Relaxed crystal structures

PbCu3O6 (Cmmm), relaxed in r2SCAN:
{"group": "Cmmm", "cell": {"a": 6.759, "b": 9.741, "c": 3.296}, "sites": [["Pb", "2a", 0, 0, 0], ["Cu", "2b", 0.5, 0, 0], ["Cu", "4f", 0.25, 0.25, 0.5], ["O", "4j", 0, 0.1545, 0.5], ["O", "8p", 0.1954, 0.3728, 0]]}

PbCu3O6 (C2/m), relaxed in r2SCAN:
{"group": "C2/m", "cell": {"a": 5.95, "b": 8.219, "c": 5.889, "beta": 117.95}, "sites": [["Pb", "2d", 0, 0.5, 0.5], ["Cu", "2a", 0, 0, 0], ["Cu", "4g", 0, 0.33, 0], ["O", "4i", 0.6617, 0, 0.2301], ["O", "8j", 0.1936, 0.1589, 0.2143]]}

Cu3SiTe4 (I-42m), relaxed in r2SCAN:
{"group": "I-42m", "cell": {"a": 5.89, "c": 11.826}, "sites": [["Cu", "2a", 0, 0, 0], ["Cu", "4d", 0, 0.5, 0.25], ["Si", "2b", 0, 0, 0.5], ["Te", "8i", 0.25, 0.25, 0.1263]]}

Cu8Si (I4/mmm), relaxed in r2SCAN:
{"group": "I4/mmm", "cell": {"a": 7.544, "c": 3.642}, "sites": [["Cu", "8h", 0.335, 0.335, 0], ["Cu", "8i", 0.3321, 0, 0], ["Si", "2a", 0, 0, 0]]}

Cu7Ge (P-6m2), relaxed in r2SCAN:
{"group": "P-6m2", "cell": {"a": 5.115, "c": 4.187}, "sites": [["Ge", "1a", 0, 0, 0], ["Cu", "3j", 0.5003, 0.4997, 0], ["Cu", "1f", "2/3", "1/3", 0.5], ["Cu", "3k", 0.1684, 0.8316, 0.5]]}
